Relaxed structures from a DFT study of CCHCHCHCCH2CH2CO adsorbed on Rh(211)

They can include metastable forms and reference structures, such as a clean host or a free molecule. Learned potentials proposed many of the starting structures, and made any amorphous part.

A slab (C8H7ORh72), relaxed in rev-vdW-DF2 with the first 36 atoms held:
88
Lattice="10.4379 0 0 -2.0876 10.227 0 0 0 25" pbc="T T F"
Rh 9.394 0.852 6
Rh 7.307 2.557 6
Rh 5.219 4.261 6
Rh 3.131 5.966 6
Rh 1.044 7.67 6
Rh -1.044 9.375 6
Rh 3.479 0 6.778
Rh 1.392 1.704 6.778
Rh -0.696 3.409 6.778
Rh 7.654 5.114 6.778
Rh 5.567 6.818 6.778
Rh 3.479 8.523 6.778
Rh 5.915 0.852 7.556
Rh 3.827 2.557 7.556
Rh 1.74 4.261 7.556
Rh -0.348 5.966 7.556
Rh 8.002 7.67 7.556
Rh 5.915 9.375 7.556
Rh 0 0 8.334
Rh 8.35 1.704 8.334
Rh 6.263 3.409 8.334
Rh 4.175 5.114 8.334
Rh 2.088 6.818 8.334
Rh 0 8.523 8.334
Rh 2.436 0.852 9.112
Rh 0.348 2.557 9.112
Rh 8.698 4.261 9.112
Rh 6.611 5.966 9.112
Rh 4.523 7.67 9.112
Rh 2.436 9.375 9.112
Rh 6.959 0 9.89
Rh 4.871 1.704 9.89
Rh 2.783 3.409 9.89
Rh 0.696 5.114 9.89
Rh -1.392 6.818 9.89
Rh 6.959 8.523 9.89
Rh 7.298 2.537 10.628
Rh 5.207 4.252 10.626
Rh 3.116 5.954 10.641
Rh 9.384 0.829 10.653
Rh 1.03 7.657 10.665
Rh -1.047 9.363 10.657
Rh 1.373 1.678 11.412
Rh 9.721 3.393 11.408
Rh 7.637 5.09 11.399
Rh 5.555 6.796 11.416
Rh 3.469 8.503 11.404
Rh 1.384 10.204 11.408
Rh 5.928 0.842 12.211
Rh 3.815 2.54 12.156
Rh 1.734 4.267 12.191
Rh -0.355 5.984 12.205
Rh 7.991 7.667 12.196
Rh 5.93 9.361 12.21
Rh 8.345 1.696 12.987
Rh 6.245 3.393 12.995
Rh 4.177 5.123 13.017
Rh 2.083 6.819 13.034
Rh -0.003 8.53 13.045
Rh -2.08 10.226 13.045
Rh 2.439 0.858 13.72
Rh 0.353 2.544 13.698
Rh 8.736 4.214 13.688
Rh 6.596 5.916 13.747
Rh 4.485 7.691 13.705
Rh 2.439 9.381 13.709
Rh 0.683 5.056 14.426
Rh 6.924 0.021 14.47
Rh 4.858 1.759 14.456
Rh 2.825 3.43 14.454
Rh 9.007 6.763 14.519
C 4.916 3.912 14.623
Rh 6.919 8.508 14.616
C 5.591 4.964 15.42
H 7.493 3.975 15.66
C 7.021 4.979 15.661
H 4.958 5.678 15.963
C 6.949 9.863 16.031
C 7.795 7.437 16.138
O 8.118 0.465 16.181
C 7.856 6.018 16.281
H -1.445 10.175 16.412
C 8.126 9.777 16.971
H 8.54 5.639 17.059
C 8.314 8.29 17.285
H -1.071 8.046 17.509
H 10.054 0.175 17.863
H 7.728 8.037 18.187

A slab (C8H7ORh72), relaxed in rev-vdW-DF2 with the first 36 atoms held:
88
Lattice="10.4379 0 0 -2.0876 10.227 0 0 0 25" pbc="T T F"
Rh 9.394 0.852 6
Rh 7.307 2.557 6
Rh 5.219 4.261 6
Rh 3.131 5.966 6
Rh 1.044 7.67 6
Rh -1.044 9.375 6
Rh 3.479 0 6.778
Rh 1.392 1.704 6.778
Rh -0.696 3.409 6.778
Rh 7.654 5.114 6.778
Rh 5.567 6.818 6.778
Rh 3.479 8.523 6.778
Rh 5.915 0.852 7.556
Rh 3.827 2.557 7.556
Rh 1.74 4.261 7.556
Rh -0.348 5.966 7.556
Rh 8.002 7.67 7.556
Rh 5.915 9.375 7.556
Rh 0 0 8.334
Rh 8.35 1.704 8.334
Rh 6.263 3.409 8.334
Rh 4.175 5.114 8.334
Rh 2.088 6.818 8.334
Rh 0 8.523 8.334
Rh 2.436 0.852 9.112
Rh 0.348 2.557 9.112
Rh 8.698 4.261 9.112
Rh 6.611 5.966 9.112
Rh 4.523 7.67 9.112
Rh 2.436 9.375 9.112
Rh 6.959 0 9.89
Rh 4.871 1.704 9.89
Rh 2.783 3.409 9.89
Rh 0.696 5.114 9.89
Rh -1.392 6.818 9.89
Rh 6.959 8.523 9.89
Rh 9.379 0.845 10.642
Rh 7.308 2.547 10.649
Rh 5.219 4.252 10.633
Rh 1.055 7.643 10.619
Rh -1.048 9.366 10.635
Rh 3.124 5.943 10.654
Rh 1.384 1.683 11.424
Rh 9.737 3.397 11.4
Rh 7.641 5.089 11.4
Rh 5.546 6.798 11.395
Rh 3.452 8.501 11.416
Rh 1.387 10.202 11.433
Rh 5.9 0.838 12.184
Rh 3.857 2.547 12.192
Rh 1.742 4.28 12.198
Rh -0.344 5.975 12.171
Rh 7.984 7.66 12.167
Rh 5.913 9.383 12.183
Rh 8.366 1.713 13.02
Rh 6.261 3.392 13.03
Rh 4.192 5.082 13.007
Rh 0.002 8.512 12.984
Rh 10.423 0.011 13.1
Rh 2.115 6.827 13.109
Rh 0.32 2.607 13.723
Rh 8.7 4.258 13.699
Rh 6.609 5.925 13.695
Rh 4.576 7.624 13.677
Rh 2.414 0.854 13.837
Rh 2.386 9.28 14.018
Rh 2.737 3.381 14.41
Rh 6.906 8.461 14.442
Rh 4.888 10.164 14.443
Rh 4.815 1.698 14.461
Rh 0.68 5.138 14.483
Rh 8.974 6.748 14.472
C -0.79 9.553 14.475
C 2.013 7.458 15.1
H 4.207 7.046 15.5
C -1.167 8.765 15.615
C 0.812 6.988 15.824
C 3.353 9.744 15.796
C 3.228 7.289 16.02
C -0.476 7.602 16.128
O 5.293 0.726 16.244
H 8.508 9.185 16.293
H 1.086 6.334 16.673
H 3.11 6.421 16.694
C 3.4 8.595 16.79
H -0.91 7.221 17.06
H 4.342 8.626 17.364
H 2.566 8.738 17.502

A slab (C8H7ORh72), relaxed in rev-vdW-DF2 with the first 36 atoms held:
88
Lattice="10.4379 0 0 -2.0876 10.227 0 0 0 25" pbc="T T F"
Rh 9.394 0.852 6
Rh 7.307 2.557 6
Rh 5.219 4.261 6
Rh 3.131 5.966 6
Rh 1.044 7.67 6
Rh -1.044 9.375 6
Rh 3.479 0 6.778
Rh 1.392 1.704 6.778
Rh -0.696 3.409 6.778
Rh 7.654 5.114 6.778
Rh 5.567 6.818 6.778
Rh 3.479 8.523 6.778
Rh 5.915 0.852 7.556
Rh 3.827 2.557 7.556
Rh 1.74 4.261 7.556
Rh -0.348 5.966 7.556
Rh 8.002 7.67 7.556
Rh 5.915 9.375 7.556
Rh 0 0 8.334
Rh 8.35 1.704 8.334
Rh 6.263 3.409 8.334
Rh 4.175 5.114 8.334
Rh 2.088 6.818 8.334
Rh 0 8.523 8.334
Rh 2.436 0.852 9.112
Rh 0.348 2.557 9.112
Rh 8.698 4.261 9.112
Rh 6.611 5.966 9.112
Rh 4.523 7.67 9.112
Rh 2.436 9.375 9.112
Rh 6.959 0 9.89
Rh 4.871 1.704 9.89
Rh 2.783 3.409 9.89
Rh 0.696 5.114 9.89
Rh -1.392 6.818 9.89
Rh 6.959 8.523 9.89
Rh 7.299 2.538 10.632
Rh 5.208 4.252 10.627
Rh 3.116 5.955 10.641
Rh 9.384 0.829 10.658
Rh 1.03 7.657 10.662
Rh -1.05 9.363 10.662
Rh 1.373 1.679 11.41
Rh 9.722 3.393 11.406
Rh 7.636 5.093 11.401
Rh 5.553 6.796 11.416
Rh 3.469 8.503 11.406
Rh 1.382 10.205 11.405
Rh 5.927 0.844 12.212
Rh 3.816 2.539 12.156
Rh 1.735 4.266 12.191
Rh -0.354 5.983 12.197
Rh 7.984 7.669 12.203
Rh 5.93 9.359 12.213
Rh 8.347 1.693 12.998
Rh 6.248 3.401 13
Rh 4.177 5.123 13.019
Rh 2.083 6.818 13.032
Rh -0.002 8.53 13.043
Rh -2.086 10.221 13.06
Rh 2.436 0.858 13.718
Rh 0.353 2.54 13.7
Rh 8.738 4.209 13.685
Rh 4.487 7.692 13.71
Rh 2.425 9.379 13.704
Rh 6.597 5.922 13.76
Rh 6.91 0.016 14.446
Rh 0.682 5.054 14.423
Rh 4.856 1.762 14.453
Rh 2.822 3.43 14.453
Rh 9.02 6.745 14.5
C 4.915 3.918 14.626
Rh 6.917 8.52 14.666
C 5.585 4.97 15.427
H 7.48 3.976 15.662
C 7.017 4.983 15.669
H 4.95 5.683 15.969
C 7.888 7.413 16.115
C 7.867 6.004 16.306
C 6.572 9.58 16.29
O 7.715 0.174 16.361
H -1.06 8.852 16.698
H 8.539 5.609 17.084
C 8.514 8.332 17.144
C 7.439 9.354 17.51
H 9.924 0.093 17.863
H -1.569 7.776 18.028
H 6.77 8.969 18.3

A slab (C8H7ORh72), relaxed in rev-vdW-DF2 with the first 36 atoms held:
88
Lattice="10.4379 0 0 -2.0876 10.227 0 0 0 25" pbc="T T F"
Rh 9.394 0.852 6
Rh 7.307 2.557 6
Rh 5.219 4.261 6
Rh 3.131 5.966 6
Rh 1.044 7.67 6
Rh -1.044 9.375 6
Rh 3.479 0 6.778
Rh 1.392 1.704 6.778
Rh -0.696 3.409 6.778
Rh 7.654 5.114 6.778
Rh 5.567 6.818 6.778
Rh 3.479 8.523 6.778
Rh 5.915 0.852 7.556
Rh 3.827 2.557 7.556
Rh 1.74 4.261 7.556
Rh -0.348 5.966 7.556
Rh 8.002 7.67 7.556
Rh 5.915 9.375 7.556
Rh 0 0 8.334
Rh 8.35 1.704 8.334
Rh 6.263 3.409 8.334
Rh 4.175 5.114 8.334
Rh 2.088 6.818 8.334
Rh 0 8.523 8.334
Rh 2.436 0.852 9.112
Rh 0.348 2.557 9.112
Rh 8.698 4.261 9.112
Rh 6.611 5.966 9.112
Rh 4.523 7.67 9.112
Rh 2.436 9.375 9.112
Rh 6.959 0 9.89
Rh 4.871 1.704 9.89
Rh 2.783 3.409 9.89
Rh 0.696 5.114 9.89
Rh -1.392 6.818 9.89
Rh 6.959 8.523 9.89
Rh 9.375 0.839 10.647
Rh 7.299 2.545 10.648
Rh 5.222 4.26 10.638
Rh 3.128 5.952 10.647
Rh 1.051 7.656 10.618
Rh -1.055 9.373 10.647
Rh 9.717 3.39 11.407
Rh 7.642 5.095 11.409
Rh 5.562 6.794 11.411
Rh 3.464 8.498 11.393
Rh 1.378 10.225 11.396
Rh 1.354 1.696 11.46
Rh 5.922 0.849 12.177
Rh 3.831 2.568 12.164
Rh 1.722 4.258 12.181
Rh -0.361 5.988 12.185
Rh 7.996 7.655 12.182
Rh 5.943 9.355 12.221
Rh 8.348 1.674 12.993
Rh 6.254 3.397 13.015
Rh 4.166 5.108 13.032
Rh 2.078 6.822 13.017
Rh 0.034 8.511 12.996
Rh 8.331 10.204 13.139
Rh 6.574 5.907 13.695
Rh 4.468 7.652 13.691
Rh 2.467 9.368 13.705
Rh 2.44 0.846 13.822
Rh 0.309 2.586 13.802
Rh 8.698 4.242 13.788
Rh 4.847 1.663 14.411
Rh 2.771 3.38 14.414
Rh 0.728 5.153 14.418
Rh 4.825 10.19 14.419
Rh 6.827 8.46 14.535
C -0.761 9.577 14.494
Rh -1.392 6.818 14.55
C 8.927 3.655 15.623
C -1.108 8.758 15.624
O 9.79 2.771 15.845
H 6.366 4.873 15.761
C 7.67 6.617 15.998
C 7.995 9.004 16.23
H -0.292 8.437 16.296
C 7.094 5.302 16.49
C 7.291 7.831 16.637
H 7.75 9.995 16.624
C 8.133 4.212 16.795
H 7.625 3.347 17.258
H 6.508 5.488 17.41
H 6.492 7.859 17.387
H 8.875 4.577 17.528

A slab (C8H7ORh72), relaxed in rev-vdW-DF2 with the first 36 atoms held:
88
Lattice="10.4379 0 0 -2.0876 10.227 0 0 0 25" pbc="T T F"
Rh 9.394 0.852 6
Rh 7.307 2.557 6
Rh 5.219 4.261 6
Rh 3.131 5.966 6
Rh 1.044 7.67 6
Rh -1.044 9.375 6
Rh 3.479 0 6.778
Rh 1.392 1.704 6.778
Rh -0.696 3.409 6.778
Rh 7.654 5.114 6.778
Rh 5.567 6.818 6.778
Rh 3.479 8.523 6.778
Rh 5.915 0.852 7.556
Rh 3.827 2.557 7.556
Rh 1.74 4.261 7.556
Rh -0.348 5.966 7.556
Rh 8.002 7.67 7.556
Rh 5.915 9.375 7.556
Rh 0 0 8.334
Rh 8.35 1.704 8.334
Rh 6.263 3.409 8.334
Rh 4.175 5.114 8.334
Rh 2.088 6.818 8.334
Rh 0 8.523 8.334
Rh 2.436 0.852 9.112
Rh 0.348 2.557 9.112
Rh 8.698 4.261 9.112
Rh 6.611 5.966 9.112
Rh 4.523 7.67 9.112
Rh 2.436 9.375 9.112
Rh 6.959 0 9.89
Rh 4.871 1.704 9.89
Rh 2.783 3.409 9.89
Rh 0.696 5.114 9.89
Rh -1.392 6.818 9.89
Rh 6.959 8.523 9.89
Rh 9.392 0.85 10.629
Rh 5.224 4.234 10.621
Rh 3.125 5.958 10.637
Rh 1.024 7.659 10.643
Rh 7.289 2.541 10.664
Rh -1.051 9.36 10.652
Rh 1.382 1.681 11.402
Rh 9.723 3.39 11.391
Rh 7.622 5.082 11.42
Rh 5.553 6.798 11.412
Rh 3.473 8.506 11.422
Rh 1.382 10.212 11.402
Rh 5.915 0.862 12.191
Rh 3.838 2.564 12.181
Rh 1.731 4.248 12.177
Rh -0.35 5.978 12.207
Rh 8.004 7.667 12.182
Rh 5.947 9.37 12.189
Rh 8.358 1.688 13.005
Rh 4.189 5.111 13.01
Rh 0.014 8.54 13.019
Rh 8.34 10.221 13.021
Rh 2.076 6.831 13.082
Rh 6.253 3.461 13.168
Rh 2.43 0.839 13.701
Rh 0.337 2.513 13.693
Rh 8.747 4.207 13.675
Rh 2.41 9.428 13.726
Rh 6.628 5.99 13.833
Rh 4.502 7.68 13.832
Rh 4.841 10.196 14.407
Rh 4.914 1.705 14.513
Rh 2.687 3.305 14.477
Rh 0.665 5.049 14.454
C 3.377 6.158 14.475
Rh -1.35 6.728 14.465
Rh 6.919 8.543 14.47
C 5.937 3.509 15.184
H 8.105 3.351 15.538
C 2.915 5.431 15.621
C 7.417 6.174 15.667
C 4.701 3.454 15.96
C 7.164 3.635 16.075
O 7.476 7.392 16.148
C 3.487 4.226 16.186
H 2.189 5.937 16.281
C 7.301 5.042 16.676
H 4.876 2.848 16.87
H 7.091 2.91 16.909
H 2.985 3.922 17.112
H 8.178 5.085 17.348
H 6.413 5.273 17.293
